Relaxed structures: Rh(111) on In2O3(110) (bixbyite structure)

The metal film is strained to fit the substrate, and the learned potential PET-MAD placed it. DFT then relaxed the substrate's upper half and the film's two nearest planes, with the rest of the film rigid.

The substrate's slab alone (64 In and 96 O atoms), relaxed in r2SCAN+rVV10:
160
Lattice="5.8477 8.2699 0 -11.6955 8.2699 0 0 0 32.5851" pbc="T T F"
O -5.221 8.37 5.5
O 3.55 8.37 5.5
O -7.953 10.324 5.559
O 0.818 10.324 5.559
O -0.337 2.392 5.707
O -2.67 5.756 5.714
O -3.261 10.662 5.707
O -5.594 14.026 5.714
In -10.026 10.097 5.794
In -1.255 10.097 5.794
In -1.456 4.133 5.922
In -7.319 8.248 5.914
In 1.453 8.248 5.914
In -4.379 12.403 5.922
O -6.766 6.178 6.046
O 2.005 6.178 6.046
O -9.488 8.102 6.023
O -0.717 8.102 6.023
In -4.64 6.4 6.093
In 4.131 6.4 6.093
In -1.639 1.166 7.237
In -4.563 9.436 7.237
O -0.419 5.175 7.426
O -3.342 13.445 7.426
O 1.941 2.932 7.524
O -2.481 3.176 7.482
In -1.666 6.943 7.495
O -0.983 11.202 7.524
O -5.404 11.446 7.482
In -4.59 15.213 7.495
In -7.52 11.087 7.577
In 1.252 11.087 7.577
O -4.889 4.915 7.729
O -3.724 7.526 7.733
O 5.048 7.526 7.733
O -7.813 13.185 7.729
In -7.096 5.075 7.827
In 1.675 5.075 7.827
O -6.687 9.05 7.808
O 2.084 9.05 7.808
O -9.633 8.266 9.02
O -0.861 8.266 9.02
O -0.692 1.842 9.082
O -3.615 10.112 9.082
In -1.258 3.982 9.168
In -4.182 12.252 9.168
O -6.516 6.555 9.336
O 2.256 6.555 9.336
In 1.457 2.078 9.428
O -2.23 5.849 9.417
In -4.37 6.202 9.388
In -1.467 10.348 9.428
O -5.154 14.119 9.417
In -7.294 14.472 9.388
In -7.517 8.417 9.639
In 1.255 8.417 9.639
O 0.834 4.162 9.713
O -8.092 10.565 9.661
O 0.68 10.565 9.661
O -2.09 12.432 9.713
In -1.653 7.364 10.9
In -4.577 15.634 10.9
O -2.061 3.374 11.035
O -4.986 4.893 11.02
O -4.985 11.644 11.035
O -7.909 13.163 11.02
O -3.862 7.481 11.066
O 4.91 7.481 11.066
In -1.264 1.314 11.177
In -7.112 5.449 11.177
In 1.66 5.449 11.177
In -4.188 9.584 11.177
O -8.345 7.261 11.34
O 0.427 7.261 11.34
O -6.275 9.175 11.279
O 2.497 9.175 11.279
O -10.742 9.514 11.336
O -1.97 9.514 11.336
In -4.188 2.961 11.419
In -7.112 11.231 11.419
O 0.69 4.238 12.645
O -2.234 12.508 12.645
In -4.191 6.062 12.721
O -1.971 6.225 12.682
In -7.115 14.332 12.721
O -4.895 14.495 12.682
O -8.338 10.179 12.915
O 0.434 10.179 12.915
In -1.461 4.126 12.992
O -6.278 6.359 13.011
O 2.493 6.359 13.011
In -7.303 8.271 12.972
In 1.469 8.271 12.972
In -4.385 12.395 12.992
O -0.935 2.024 13.232
In 1.277 2.2 13.239
O -3.859 10.294 13.232
In -1.647 10.47 13.239
O -3.612 4.016 13.294
O -6.536 12.286 13.294
In 1.253 5.303 14.493
In -1.671 13.573 14.493
O -3.884 7.039 14.588
O 4.888 7.039 14.588
O -8.353 7.38 14.648
O 0.418 7.38 14.648
O -6.254 9.285 14.609
O 2.518 9.285 14.609
In -1.661 6.954 14.709
In -4.585 15.224 14.709
In -7.5 11.094 14.766
In 1.271 11.094 14.766
O 2.084 3.379 14.934
O -0.859 4.886 14.935
O -10.732 9.067 14.923
O -1.961 9.067 14.923
O -0.84 11.649 14.934
O -3.783 13.156 14.935
In -1.243 0.892 14.988
In -4.167 9.162 14.988
O -3.714 4.145 16.221
O -6.505 6.028 16.187
O 2.267 6.028 16.187
O -6.638 12.415 16.221
In -7.09 8.144 16.315
In 1.681 8.144 16.315
O -0.637 2.448 16.478
O -3.561 10.718 16.478
In -4.378 6.211 16.571
In 4.393 6.211 16.571
O -8.072 9.988 16.621
O 0.699 9.988 16.621
In -10.198 10.351 16.639
In -1.427 10.351 16.639
O -2.247 6.461 16.749
O -5.171 14.731 16.749
In -1.642 4.295 16.88
O -4.98 8.274 16.906
O 3.792 8.275 16.906
In -4.566 12.565 16.88
In -4.599 3.344 18.05
In -7.523 11.614 18.05
In -1.234 1.371 18.214
O 2.065 3.37 18.191
In -7.084 5.436 18.196
In 1.688 5.436 18.196
O -7.791 7.514 18.23
O 0.981 7.514 18.23
In -4.157 9.642 18.214
O -0.859 11.639 18.191
In -9.831 7.216 18.275
In -1.059 7.216 18.275
O -10.959 8.963 18.341
O -2.187 8.963 18.341
O -0.436 5.19 18.39
O -3.36 13.46 18.39
O -2.602 2.869 18.511
O -4.944 5.438 18.485
O 3.828 5.438 18.485
O -5.526 11.139 18.511

The strained film alone (88 Rh atoms), relaxed in r2SCAN+rVV10:
88
Lattice="5.8477 8.2699 0 -11.6955 8.2699 0 0 0 32.5851" pbc="T T F"
Rh 0 0.143 20.852
Rh -1.595 2.399 20.852
Rh 1.063 2.775 20.852
Rh -5.848 4.278 20.852
Rh -3.189 4.654 20.852
Rh -0.531 5.03 20.852
Rh 2.127 5.406 20.852
Rh -7.442 6.534 20.852
Rh -4.784 6.91 20.852
Rh -2.126 7.286 20.852
Rh 0.532 7.662 20.852
Rh 3.19 8.037 20.852
Rh -9.037 8.789 20.852
Rh -6.379 9.165 20.852
Rh -3.721 9.541 20.852
Rh -1.063 9.917 20.852
Rh 1.595 10.293 20.852
Rh -7.974 11.421 20.852
Rh -5.316 11.796 20.852
Rh -2.658 12.172 20.852
Rh -6.911 14.052 20.852
Rh -4.253 14.428 20.852
Rh -3.036 3.059 22.965
Rh -0.378 3.435 22.965
Rh 2.28 3.811 22.965
Rh -4.631 5.315 22.965
Rh -1.973 5.691 22.965
Rh 0.685 6.066 22.965
Rh 3.343 6.442 22.965
Rh -8.884 7.194 22.965
Rh -6.226 7.57 22.965
Rh -3.568 7.946 22.965
Rh -0.91 8.322 22.965
Rh 1.748 8.698 22.965
Rh 4.406 9.074 22.965
Rh -10.479 9.45 22.965
Rh -7.821 9.825 22.965
Rh -5.163 10.201 22.965
Rh -2.505 10.577 22.965
Rh 0.154 10.953 22.965
Rh -6.757 12.457 22.965
Rh -4.099 12.833 22.965
Rh -1.441 13.209 22.965
Rh -5.694 15.088 22.965
Rh -0.222 1.843 25.062
Rh -4.475 3.722 25.062
Rh -1.817 4.098 25.062
Rh 0.841 4.474 25.062
Rh -6.07 5.978 25.062
Rh -3.411 6.354 25.062
Rh -0.753 6.73 25.062
Rh 1.905 7.105 25.062
Rh 4.563 7.481 25.062
Rh -10.322 7.857 25.062
Rh -7.664 8.233 25.062
Rh -5.006 8.609 25.062
Rh -2.348 8.985 25.062
Rh 0.31 9.361 25.062
Rh 2.968 9.737 25.062
Rh -9.259 10.489 25.062
Rh -6.601 10.864 25.062
Rh -3.943 11.24 25.062
Rh -1.285 11.616 25.062
Rh -8.196 13.12 25.062
Rh -5.538 13.496 25.062
Rh -2.88 13.872 25.062
Rh -0.045 0.214 27.25
Rh -1.639 2.469 27.25
Rh 1.019 2.845 27.25
Rh -5.892 4.349 27.25
Rh -3.234 4.725 27.25
Rh -0.576 5.101 27.25
Rh 2.082 5.477 27.25
Rh -7.487 6.604 27.25
Rh -4.829 6.98 27.25
Rh -2.171 7.356 27.25
Rh 0.487 7.732 27.25
Rh 3.145 8.108 27.25
Rh -9.082 8.86 27.25
Rh -6.424 9.236 27.25
Rh -3.766 9.611 27.25
Rh -1.108 9.987 27.25
Rh 1.55 10.363 27.25
Rh -8.019 11.491 27.25
Rh -5.361 11.867 27.25
Rh -2.703 12.243 27.25
Rh -6.956 14.122 27.25
Rh -4.298 14.498 27.25
